Relaxed structures: P-3m1 Ta2C(0001) on P4/nmm AgLaOS(001)

12 cells of Ta2C(0001) on 6 of AgLaOS(001), with [11-20] along [120]; the film is strained by +2.7% and −4.1% in the plane and +0.8% along its normal. The learned potential PET-MAD placed the film on the substrate, for up to three pairs of terminations. DFT then relaxed up to 6 Å on each side of the interface, with the rest of the substrate held and the rest of the film rigid, and the same atoms of each slab alone.

The interface (24 Ag, 36 C, 24 La, 24 O, 24 S and 72 Ta atoms), relaxed in r2SCAN+rVV10:
204
Lattice="4.0521 8.1043 0 -8.1043 8.1043 0 0 0 46.08" pbc="T T F"
Ag 0.002 4.048 7.005
Ag -4.05 8.1 7.005
Ag 0.002 8.1 7.005
Ag -4.05 12.152 7.005
Ag 0.002 12.152 7.005
Ag -4.05 16.204 7.005
S -0.01 2.021 8.209
S -4.062 6.073 8.209
S -0.01 6.073 8.209
S -4.062 10.125 8.209
S -0.01 10.125 8.209
S -4.062 14.177 8.209
La -2.028 4.052 9.858
La 2.024 4.052 9.858
La -6.08 8.104 9.858
La -2.028 8.104 9.858
La 2.024 8.104 9.858
La -2.028 12.156 9.858
O -0.001 4.051 11.048
O -4.053 8.103 11.048
O -0.001 8.103 11.048
O 4.051 8.103 11.048
O -4.053 12.155 11.048
O -0.001 12.155 11.048
O -2.027 2.026 11.074
O -6.079 6.078 11.074
O -2.027 6.078 11.074
O 2.026 6.078 11.074
O -6.079 10.13 11.074
O -2.027 10.13 11.074
La 0 2.026 12.304
La -4.052 6.078 12.304
La 0 6.078 12.304
La -4.052 10.13 12.304
La 0 10.13 12.304
La -4.052 14.182 12.304
S -2.026 4.052 13.839
S 2.026 4.052 13.839
S -6.078 8.104 13.839
S -2.026 8.104 13.839
S 2.026 8.104 13.839
S -2.026 12.156 13.839
Ag 0 0 15.577
Ag -2.026 2.026 15.577
Ag -4.052 4.052 15.577
Ag 0 4.052 15.577
Ag -6.078 6.078 15.577
Ag -2.026 6.078 15.577
Ag 2.026 6.078 15.577
Ag -4.052 8.104 15.577
Ag 0 8.104 15.577
Ag -6.078 10.13 15.577
Ag -2.026 10.13 15.577
Ag -4.052 12.156 15.577
S 0 2.026 17.315
S -4.052 6.078 17.315
S 0 6.078 17.315
S -4.052 10.13 17.315
S 0 10.13 17.315
S -4.052 14.182 17.315
La -2.026 4.052 18.85
La 2.026 4.052 18.85
La -6.078 8.104 18.85
La -2.026 8.104 18.85
La 2.026 8.104 18.85
La -2.026 12.156 18.85
O -2.01 2.021 20.041
O -4.053 4.054 20.01
O -2.045 14.188 20.044
O 0.032 4.051 20.137
O -2.021 6.087 20.063
O -4.049 8.101 20.052
O -0.005 8.105 20.054
O 4.049 8.103 20.078
O -2.032 10.123 20.061
O -4.088 12.16 20.14
O 2.031 6.065 20.159
O -6.085 10.148 20.151
La -0.052 1.982 21.334
La -4.072 6.062 21.301
La -0.044 6.124 21.298
La -4.011 10.084 21.299
La 0.016 10.15 21.304
La -4.002 14.226 21.339
S -2.02 4.062 22.724
S -2.035 12.134 22.724
S -6.059 8.036 22.839
S -2.038 8.103 22.931
S 1.981 8.204 22.86
Ag -2.252 2.252 24.48
Ag -5.789 5.802 24.481
Ag -2.518 5.788 24.47
Ag 0.099 7.748 24.468
Ag -4.24 8.476 24.491
Ag -1.545 10.375 24.46
S 2.06 4.689 24.841
Ta 0.482 4 26.632
Ta 1.856 6.701 26.613
Ta -4.529 12.117 26.618
Ta -0.791 1.277 26.707
Ta -2.494 4.007 26.692
Ta -4.195 6.701 26.728
Ta -5.908 9.362 26.674
Ta -2.868 9.403 26.742
Ta 0.162 9.424 26.722
Ta -1.533 12.118 26.699
Ta -3.187 14.84 26.728
Ta -1.197 6.703 26.751
C -0.964 3.071 27.934
C 0.402 5.788 27.888
C 1.751 8.497 27.903
C -6.019 11.194 27.864
C -2.97 11.19 27.939
C 0.056 11.214 27.927
C -4.669 13.886 27.89
C -5.693 5.807 27.962
C -2.654 5.791 27.987
C -7.361 8.49 27.971
C -4.346 8.496 27.969
C -1.302 8.493 27.957
Ta 1.956 4.875 29.137
Ta 0.617 2.192 29.174
Ta -4.122 4.866 29.194
Ta -1.062 4.876 29.189
Ta -5.812 7.59 29.212
Ta -2.767 7.589 29.22
Ta 0.283 7.578 29.174
Ta 3.293 7.572 29.165
Ta -4.47 10.302 29.164
Ta -1.417 10.292 29.194
Ta 1.625 10.277 29.174
Ta -3.124 12.983 29.174
Ta -0.95 1.243 31.636
Ta -2.638 3.944 31.636
Ta 0.401 3.944 31.636
Ta -4.327 6.646 31.636
Ta -1.287 6.646 31.636
Ta 1.752 6.646 31.636
Ta -6.015 9.347 31.636
Ta -2.976 9.347 31.636
Ta 0.063 9.347 31.636
Ta -4.664 12.048 31.636
Ta -1.625 12.048 31.636
Ta -3.313 14.75 31.636
C -1.066 3.043 32.901
C -2.755 5.744 32.901
C 0.284 5.744 32.901
C -7.482 8.446 32.901
C -4.443 8.446 32.901
C -1.404 8.446 32.901
C 1.635 8.446 32.901
C -6.132 11.147 32.901
C -3.092 11.147 32.901
C -0.053 11.147 32.901
C -4.781 13.848 32.901
C -1.742 13.848 32.901
Ta 0.508 2.14 34.168
Ta -4.219 4.841 34.168
Ta -1.18 4.841 34.168
Ta 1.859 4.841 34.168
Ta -5.908 7.543 34.168
Ta -2.869 7.543 34.168
Ta 0.171 7.543 34.168
Ta 3.21 7.543 34.168
Ta -4.557 10.244 34.168
Ta -1.518 10.244 34.168
Ta 1.521 10.244 34.168
Ta -3.206 12.946 34.168
Ta -1.03 1.198 36.586
Ta -2.718 3.9 36.586
Ta 0.321 3.9 36.586
Ta -4.406 6.601 36.586
Ta -1.367 6.601 36.586
Ta 1.672 6.601 36.586
Ta -6.095 9.302 36.586
Ta -3.056 9.302 36.586
Ta -0.017 9.302 36.586
Ta -4.744 12.004 36.586
Ta -1.705 12.004 36.586
Ta -3.393 14.705 36.586
C -1.148 2.998 37.851
C -2.836 5.7 37.851
C 0.203 5.7 37.851
C -7.564 8.401 37.851
C -4.525 8.401 37.851
C -1.486 8.401 37.851
C 1.554 8.401 37.851
C -6.213 11.102 37.851
C -3.174 11.102 37.851
C -0.135 11.102 37.851
C -4.862 13.804 37.851
C -1.823 13.804 37.851
Ta 0.431 2.099 39.13
Ta -4.296 4.801 39.13
Ta -1.257 4.801 39.13
Ta 1.782 4.8 39.13
Ta -5.984 7.502 39.13
Ta -2.945 7.502 39.13
Ta 0.094 7.502 39.13
Ta 3.133 7.502 39.13
Ta -4.634 10.203 39.13
Ta -1.595 10.203 39.13
Ta 1.445 10.203 39.13
Ta -3.283 12.905 39.13

The strained slab of P-3m1 Ta2C(0001) alone (36 C and 72 Ta atoms), relaxed in r2SCAN+rVV10:
108
Lattice="4.0521 8.1043 0 -8.1043 8.1043 0 0 0 25.6" pbc="T T F"
Ta -0.799 1.313 6.598
Ta -2.487 4.015 6.598
Ta 0.552 4.015 6.598
Ta -4.176 6.716 6.598
Ta -1.137 6.716 6.598
Ta 1.902 6.716 6.598
Ta -5.864 9.418 6.598
Ta -2.825 9.418 6.598
Ta 0.214 9.418 6.598
Ta -4.513 12.119 6.598
Ta -1.474 12.119 6.598
Ta -3.163 14.821 6.598
C -0.918 3.109 7.827
C -5.646 5.811 7.827
C -2.607 5.811 7.827
C 0.432 5.811 7.827
C -7.334 8.512 7.827
C -4.295 8.512 7.827
C -1.256 8.512 7.827
C 1.783 8.512 7.827
C -5.984 11.214 7.827
C -2.944 11.214 7.827
C 0.095 11.214 7.827
C -4.633 13.915 7.827
Ta 0.647 2.203 9.08
Ta -4.08 4.904 9.08
Ta -1.041 4.904 9.08
Ta 1.998 4.904 9.08
Ta -5.768 7.605 9.08
Ta -2.729 7.605 9.08
Ta 0.31 7.605 9.08
Ta 3.349 7.605 9.08
Ta -4.418 10.307 9.08
Ta -1.379 10.307 9.08
Ta 1.661 10.307 9.08
Ta -3.067 13.008 9.08
Ta -0.928 1.249 11.535
Ta -2.616 3.95 11.535
Ta 0.423 3.95 11.535
Ta -4.305 6.652 11.535
Ta -1.266 6.652 11.535
Ta 1.774 6.652 11.535
Ta -5.993 9.353 11.535
Ta -2.954 9.353 11.535
Ta 0.085 9.353 11.535
Ta -4.642 12.055 11.535
Ta -1.603 12.055 11.535
Ta -3.292 14.756 11.535
C -1.045 3.049 12.8
C -2.733 5.751 12.8
C 0.306 5.751 12.8
C -7.46 8.452 12.8
C -4.421 8.452 12.8
C -1.382 8.452 12.8
C 1.657 8.452 12.8
C -6.11 11.153 12.8
C -3.071 11.153 12.8
C -0.032 11.153 12.8
C -4.759 13.855 12.8
C -1.72 13.855 12.8
Ta 0.53 2.146 14.067
Ta -4.197 4.848 14.067
Ta -1.158 4.848 14.067
Ta 1.881 4.848 14.067
Ta -5.886 7.549 14.067
Ta -2.847 7.549 14.067
Ta 0.192 7.549 14.067
Ta 3.231 7.549 14.067
Ta -4.535 10.251 14.067
Ta -1.496 10.251 14.067
Ta 1.543 10.251 14.067
Ta -3.185 12.952 14.067
Ta -1.008 1.204 16.485
Ta -2.696 3.906 16.485
Ta 0.343 3.906 16.485
Ta -4.385 6.607 16.485
Ta -1.345 6.607 16.485
Ta 1.694 6.607 16.485
Ta -6.073 9.309 16.485
Ta -3.034 9.309 16.485
Ta 0.005 9.309 16.485
Ta -4.722 12.01 16.485
Ta -1.683 12.01 16.485
Ta -3.371 14.712 16.485
C -1.126 3.005 17.75
C -2.814 5.706 17.75
C 0.225 5.706 17.75
C -7.542 8.407 17.75
C -4.503 8.407 17.75
C -1.464 8.407 17.75
C 1.575 8.407 17.75
C -6.191 11.109 17.75
C -3.152 11.109 17.75
C -0.113 11.109 17.75
C -4.84 13.81 17.75
C -1.801 13.81 17.75
Ta 0.453 2.106 19.029
Ta -4.274 4.807 19.029
Ta -1.235 4.807 19.029
Ta 1.804 4.807 19.029
Ta -5.963 7.508 19.029
Ta -2.924 7.508 19.029
Ta 0.116 7.508 19.029
Ta 3.155 7.508 19.029
Ta -4.612 10.21 19.029
Ta -1.573 10.21 19.029
Ta 1.466 10.21 19.029
Ta -3.261 12.911 19.029
